Relaxed structures: Cmc21 BaZnF4(110) on P42/mnm SnO2(101)

2 cells of BaZnF4(110) on 3 of SnO2(101), with [001] along [10-1]; the film is strained by −0.6% and −4.5% in the plane and +2.1% along its normal. The learned potential PET-MAD placed the film on the substrate, for up to three pairs of terminations. DFT then relaxed up to 6 Å on each side of the interface, with the rest of the substrate held and the rest of the film rigid, and the same atoms of each slab alone.

The strained slab of Cmc21 BaZnF4(110) alone (20 Ba, 80 F and 20 Zn atoms), relaxed in r2SCAN+rVV10:
120
Lattice="0 5.7317 0 -14.2559 0 0 0 0 34.56" pbc="T T F"
F -12.937 2.091 6.69
F -5.809 2.092 6.69
Zn -11.273 2.03 7.452
Zn -4.145 2.031 7.452
F -10.061 0.6 7.597
F -2.934 0.601 7.597
F -9.952 3.364 7.648
F -2.824 3.365 7.648
Ba -7.749 1.903 8.386
Ba -0.622 1.902 8.386
F -13.786 5.164 8.872
F -6.658 5.164 8.872
F -11.959 2.153 9.365
F -4.831 2.154 9.366
Ba -11.109 4.841 9.578
Ba -3.981 4.842 9.578
F -9.054 0.524 10.227
F -1.925 0.524 10.227
F -8.668 3.462 10.255
F -1.54 3.461 10.255
Zn -7.575 5.032 10.685
Zn -0.447 5.031 10.686
F -13.88 1.151 11.007
F -6.752 1.152 11.007
F -13.191 3.947 11.268
F -6.063 3.946 11.268
Zn -12.291 2.154 11.498
Zn -5.163 2.154 11.498
F -11.212 0.578 11.796
F -4.084 0.579 11.796
F -10.835 3.406 11.884
F -3.707 3.406 11.884
Ba -8.779 2.002 12.562
Ba -1.651 2.002 12.562
F -7.97 5.064 12.836
F -0.842 5.064 12.836
F -13.065 2.18 13.464
F -5.937 2.18 13.464
Ba -12.239 4.851 13.726
Ba -5.111 4.851 13.726
F -10.181 0.563 14.376
F -3.054 0.563 14.376
F -9.826 3.476 14.476
F -2.698 3.476 14.476
Zn -8.761 5.031 14.85
Zn -1.633 5.031 14.85
F -7.849 1.107 15.098
F -0.722 1.107 15.098
F -7.213 3.95 15.326
F -0.085 3.95 15.326
Zn -13.416 2.158 15.579
Zn -6.288 2.158 15.579
F -12.345 0.577 15.94
F -5.217 0.577 15.94
F -12 3.393 16.053
F -4.872 3.393 16.053
Ba -9.931 1.986 16.701
Ba -2.803 1.986 16.701
F -9.105 5.064 16.965
F -1.977 5.064 16.965
F -14.199 2.18 17.592
F -7.071 2.18 17.592
Ba -13.374 4.851 17.854
Ba -6.246 4.851 17.854
F -11.316 0.563 18.505
F -4.188 0.563 18.505
F -10.96 3.476 18.605
F -3.832 3.476 18.605
Zn -9.896 5.031 18.978
Zn -2.768 5.031 18.978
F -8.984 1.107 19.227
F -1.856 1.107 19.227
F -8.348 3.95 19.455
F -1.22 3.95 19.455
Zn -7.422 2.158 19.707
Zn -0.294 2.158 19.707
F -13.48 0.577 20.069
F -6.352 0.577 20.069
F -13.135 3.393 20.182
F -6.007 3.393 20.182
Ba -11.066 1.986 20.83
Ba -3.938 1.986 20.83
F -10.24 5.064 21.093
F -3.112 5.064 21.093
F -8.206 2.18 21.721
F -1.078 2.18 21.721
Ba -7.396 4.862 21.999
Ba -0.268 4.862 21.999
F -12.47 0.545 22.675
F -5.343 0.545 22.675
F -12.1 3.447 22.76
F -4.972 3.447 22.76
Zn -11.022 5.02 23.063
Zn -3.894 5.02 23.063
F -10.114 1.077 23.296
F -2.986 1.077 23.296
F -9.437 4.002 23.531
F -2.309 4.002 23.531
Zn -8.601 2.158 23.883
Zn -1.473 2.158 23.883
F -7.515 0.586 24.314
F -0.387 0.586 24.314
F -7.134 3.393 24.342
F -0.006 3.393 24.342
Ba -12.204 1.978 24.997
Ba -5.076 1.978 24.997
F -11.344 5.016 25.214
F -4.216 5.016 25.214
F -9.533 2.304 25.69
F -2.405 2.304 25.69
Ba -8.439 4.763 26.185
Ba -1.312 4.763 26.185
F -13.356 0.505 26.939
F -6.228 0.505 26.939
F -13.246 3.47 26.98
F -6.118 3.47 26.98
Zn -12.035 4.899 27.127
Zn -4.907 4.899 27.127
F -10.369 4.938 27.905
F -3.241 4.938 27.905

The interface (20 Ba, 80 F, 84 O, 42 Sn and 20 Zn atoms), relaxed in r2SCAN+rVV10:
246
Lattice="0 5.7317 0 -14.2559 0 0 0 0 53.76" pbc="T T F"
O -13.379 0.989 7.302
O -8.627 0.989 7.302
O -3.876 0.989 7.302
O -12.761 3.851 7.301
O -8.009 3.851 7.301
O -3.257 3.851 7.301
Sn -12.061 2.227 8.175
Sn -7.309 2.227 8.175
Sn -2.557 2.227 8.175
Sn -14.074 5.092 8.175
Sn -9.322 5.092 8.175
Sn -4.57 5.092 8.175
O -10.97 0.513 8.873
O -6.218 0.513 8.873
O -1.466 0.513 8.873
O -10.415 3.379 8.875
O -5.663 3.379 8.875
O -0.911 3.379 8.875
O -12.801 2.027 10.056
O -8.049 2.027 10.056
O -3.297 2.027 10.056
O -13.335 4.892 10.057
O -8.584 4.892 10.057
O -3.832 4.892 10.057
Sn -11.848 0.357 10.782
Sn -7.097 0.357 10.782
Sn -2.345 0.357 10.782
Sn -9.536 3.222 10.782
Sn -4.784 3.222 10.782
Sn -0.032 3.222 10.782
O -10.431 1.568 11.603
O -5.679 1.568 11.603
O -0.927 1.568 11.603
O -10.956 4.433 11.601
O -6.204 4.433 11.601
O -1.452 4.433 11.601
O -12.803 0.232 12.63
O -8.052 0.232 12.63
O -3.299 0.232 12.63
O -13.332 3.098 12.63
O -8.58 3.098 12.63
O -3.828 3.098 12.63
Sn -9.504 1.436 13.442
Sn -4.752 1.436 13.442
Sn 0 1.436 13.442
Sn -11.88 4.302 13.442
Sn -7.128 4.302 13.442
Sn -2.376 4.302 13.442
O -10.956 2.64 14.254
O -6.204 2.64 14.254
O -1.452 2.64 14.254
O -10.427 5.506 14.254
O -5.676 5.506 14.254
O -0.923 5.506 14.254
O -13.332 1.306 15.287
O -8.58 1.306 15.287
O -3.828 1.306 15.287
O -12.803 4.172 15.287
O -8.052 4.172 15.287
O -3.299 4.172 15.287
Sn -11.88 2.51 16.099
Sn -7.128 2.51 16.099
Sn -2.376 2.51 16.099
Sn -9.504 5.376 16.099
Sn -4.752 5.376 16.099
Sn 0 5.376 16.099
O -10.956 0.848 16.911
O -6.204 0.848 16.911
O -1.452 0.848 16.911
O -10.427 3.714 16.911
O -5.676 3.714 16.911
O -0.923 3.714 16.911
O -12.803 2.38 17.944
O -8.052 2.38 17.944
O -3.299 2.38 17.944
O -13.332 5.246 17.944
O -8.58 5.246 17.944
O -3.828 5.246 17.944
Sn -11.88 0.718 18.756
Sn -7.128 0.718 18.756
Sn -2.376 0.718 18.756
Sn -9.504 3.584 18.756
Sn -4.752 3.584 18.756
Sn 0 3.584 18.756
O -10.427 1.922 19.568
O -5.676 1.922 19.568
O -0.923 1.922 19.568
O -10.956 4.788 19.568
O -6.204 4.788 19.568
O -1.452 4.788 19.568
O -12.799 0.595 20.594
O -8.047 0.591 20.6
O -3.295 0.583 20.604
O -13.321 3.473 20.598
O -8.573 3.472 20.593
O -3.832 3.455 20.6
Sn -14.231 1.83 21.39
Sn -9.464 1.831 21.405
Sn -4.718 1.804 21.427
Sn -2.394 4.637 21.418
Sn -11.879 4.655 21.404
Sn -7.15 4.656 21.438
O -5.655 0.116 22.13
O -0.902 0.137 22.088
O -10.422 0.159 22.098
O -6.199 2.99 22.219
O -1.479 2.96 22.185
O -10.886 3.053 22.261
O -13.28 1.694 23.248
O -8.546 1.622 23.261
O -3.796 1.609 23.331
O -8.07 4.51 23.339
O -3.263 4.496 23.306
O -12.663 4.601 23.32
Sn -0.056 0 23.878
Sn -9.661 5.721 23.928
Sn -4.854 5.603 23.963
Sn -6.991 2.717 24.122
Sn -11.757 2.849 24.146
Sn -2.24 2.781 24.134
O -0.746 4.07 24.652
O -6.176 1.05 24.868
O -10.906 1.219 24.887
O -5.698 4.067 24.894
O -1.284 1.173 24.956
O -10.365 4.211 25.047
F -8.018 2.708 25.893
F -12.655 3.269 25.942
F -2.949 3.33 25.952
Zn -11.11 4.638 26.787
Ba -7.304 5.092 26.784
Ba -0.639 4.595 27.059
F -12.561 5.67 27.465
F -9.803 0.229 27.688
F -5.206 0.435 27.684
F -5.485 3.419 27.749
F -2.67 0.318 28.042
F -10.654 3.072 28.021
Zn -4.104 4.651 28.07
Zn -9.137 1.925 28.497
F -2.683 3.412 28.692
F -0.158 2.865 28.818
F -8.001 3.437 28.842
Zn -1.711 1.727 28.956
F -7.681 0.703 29.072
F -0.41 0.294 29.282
Ba -12.356 1.585 29.727
Ba -5.484 1.902 29.78
F -4.522 4.7 30.144
F -11.65 4.674 30.249
F -9.769 1.727 30.547
F -2.561 1.647 30.748
Ba -8.973 4.775 30.867
Ba -1.751 4.689 31.038
F -6.85 3.356 31.542
F -13.956 3.279 31.557
F -13.646 0.406 31.745
F -6.509 0.402 31.69
Zn -12.544 4.569 32.081
Zn -5.416 4.569 32.081
F -11.632 2.76 32.33
F -4.504 2.76 32.33
F -10.996 5.649 32.558
F -3.868 5.649 32.558
Zn -10.07 1.71 32.81
Zn -2.942 1.71 32.81
F -9 3.291 33.172
F -1.872 3.291 33.172
F -8.655 0.475 33.285
F -1.527 0.475 33.285
Ba -13.714 1.882 33.933
Ba -6.586 1.882 33.933
F -12.888 4.535 34.196
F -5.76 4.535 34.196
F -10.854 1.688 34.824
F -3.726 1.688 34.824
Ba -10.028 4.748 35.086
Ba -2.901 4.748 35.086
F -7.971 3.305 35.736
F -0.843 3.305 35.736
F -7.615 0.392 35.836
F -0.487 0.392 35.836
Zn -13.678 4.569 36.21
Zn -6.55 4.569 36.21
F -12.767 2.76 36.459
F -5.639 2.76 36.459
F -12.13 5.649 36.686
F -5.003 5.649 36.686
Zn -11.205 1.71 36.939
Zn -4.077 1.71 36.939
F -10.135 3.291 37.3
F -3.007 3.291 37.3
F -9.789 0.475 37.414
F -2.661 0.475 37.414
Ba -7.72 1.882 38.061
Ba -0.592 1.882 38.061
F -14.022 4.535 38.325
F -6.894 4.535 38.325
F -11.988 1.688 38.953
F -4.861 1.688 38.953
Ba -11.163 4.748 39.215
Ba -4.035 4.748 39.215
F -9.105 3.305 39.865
F -1.977 3.305 39.865
F -8.749 0.392 39.965
F -1.622 0.392 39.965
Zn -7.685 4.569 40.339
Zn -0.557 4.569 40.339
F -13.901 2.76 40.587
F -6.773 2.76 40.587
F -13.265 5.649 40.815
F -6.137 5.649 40.815
Zn -12.339 1.71 41.067
Zn -5.211 1.71 41.067
F -11.299 3.3 41.437
F -4.171 3.3 41.437
F -10.934 0.453 41.539
F -3.806 0.453 41.539
Ba -8.844 1.85 42.185
Ba -1.716 1.85 42.185
F -8.038 4.498 42.464
F -0.91 4.498 42.464
F -13.095 1.782 43.065
F -5.967 1.782 43.065
Ba -12.328 4.735 43.43
Ba -5.199 4.735 43.43
F -10.219 3.289 43.933
F -3.091 3.289 43.933
F -10.029 0.423 44.068
F -2.901 0.423 44.068
Zn -8.858 4.61 44.534
Zn -1.73 4.61 44.534
F -7.395 0.139 44.732
F -0.268 0.139 44.732
F -7.903 2.8 44.903
F -0.775 2.8 44.903
Zn -13.411 1.744 45.055
Zn -6.283 1.744 45.055
F -12.336 3.208 45.666
F -5.208 3.208 45.666
F -12.165 0.501 45.81
F -5.037 0.501 45.81
Ba -10.125 1.925 46.171
Ba -2.997 1.925 46.171
F -9.486 4.575 46.4
F -2.358 4.575 46.4

The strained slab of Cmc21 BaZnF4(110) alone (20 Ba, 80 F and 20 Zn atoms), relaxed in r2SCAN+rVV10:
120
Lattice="0 5.7317 0 -14.2559 0 0 0 0 33.6" pbc="T T F"
F -8.287 1.768 7
F -1.158 1.77 7.002
Ba -7.66 4.831 7.225
Ba -0.532 4.831 7.226
F -12.735 3.414 7.57
F -5.606 3.413 7.573
F -12.571 0.381 7.714
F -5.443 0.381 7.711
Zn -11.491 4.655 8.331
Zn -4.363 4.657 8.331
F -9.88 5.722 8.477
F -2.753 5.726 8.478
F -10.382 3.058 8.664
F -3.25 3.062 8.665
Zn -8.923 1.792 8.864
Zn -1.794 1.794 8.865
F -7.739 3.333 9.316
F -0.608 3.333 9.317
F -7.556 0.462 9.441
F -0.429 0.462 9.441
Ba -12.579 1.907 9.958
Ba -5.451 1.907 9.957
F -11.819 4.699 10.323
F -4.692 4.699 10.323
F -9.723 1.68 10.91
F -2.595 1.681 10.91
Ba -8.933 4.765 11.193
Ba -1.805 4.765 11.194
F -13.973 3.356 11.834
F -6.845 3.356 11.833
F -13.624 0.46 11.938
F -6.496 0.46 11.938
Zn -12.564 4.609 12.308
Zn -5.436 4.609 12.308
F -11.653 2.801 12.557
F -4.525 2.801 12.557
F -11.017 5.69 12.785
F -3.889 5.69 12.785
Zn -10.091 1.75 13.037
Zn -2.963 1.75 13.037
F -9.021 3.331 13.399
F -1.893 3.331 13.399
F -8.675 0.515 13.512
F -1.548 0.515 13.512
Ba -13.735 1.922 14.16
Ba -6.607 1.922 14.16
F -12.908 4.575 14.423
F -5.78 4.575 14.423
F -10.875 1.728 15.051
F -3.747 1.728 15.051
Ba -10.049 4.788 15.313
Ba -2.921 4.788 15.313
F -7.991 3.345 15.964
F -0.864 3.345 15.964
F -7.636 0.432 16.064
F -0.508 0.432 16.064
Zn -13.699 4.609 16.437
Zn -6.571 4.609 16.437
F -12.787 2.801 16.686
F -5.66 2.801 16.686
F -12.151 5.69 16.913
F -5.023 5.69 16.913
Zn -11.226 1.75 17.166
Zn -4.098 1.75 17.166
F -10.155 3.331 17.527
F -3.027 3.331 17.527
F -9.81 0.515 17.641
F -2.682 0.515 17.641
Ba -7.741 1.922 18.288
Ba -0.613 1.922 18.288
F -14.043 4.575 18.552
F -6.915 4.575 18.552
F -12.009 1.728 19.18
F -4.881 1.728 19.18
Ba -11.184 4.788 19.442
Ba -4.056 4.788 19.442
F -9.126 3.345 20.092
F -1.998 3.345 20.092
F -8.77 0.432 20.192
F -1.642 0.432 20.192
Zn -7.706 4.609 20.566
Zn -0.578 4.609 20.566
F -13.922 2.801 20.814
F -6.794 2.801 20.814
F -13.286 5.69 21.042
F -6.158 5.69 21.042
Zn -12.36 1.75 21.294
Zn -5.232 1.75 21.294
F -11.319 3.34 21.664
F -4.191 3.34 21.664
F -10.955 0.493 21.766
F -3.827 0.493 21.766
Ba -8.865 1.89 22.412
Ba -1.737 1.89 22.412
F -8.059 4.538 22.692
F -0.93 4.538 22.692
F -13.116 1.822 23.293
F -5.988 1.822 23.293
Ba -12.348 4.775 23.658
Ba -5.22 4.775 23.658
F -10.24 3.329 24.16
F -3.112 3.329 24.16
F -10.05 0.463 24.295
F -2.922 0.463 24.295
Zn -8.879 4.651 24.761
Zn -1.751 4.651 24.761
F -7.416 0.179 24.96
F -0.288 0.179 24.96
F -7.924 2.84 25.13
F -0.796 2.84 25.13
Zn -13.432 1.785 25.282
Zn -6.304 1.785 25.282
F -12.357 3.249 25.894
F -5.229 3.249 25.894
F -12.185 0.541 26.037
F -5.058 0.541 26.037
Ba -10.146 1.965 26.398
Ba -3.018 1.965 26.398
F -9.507 4.616 26.627
F -2.379 4.616 26.627
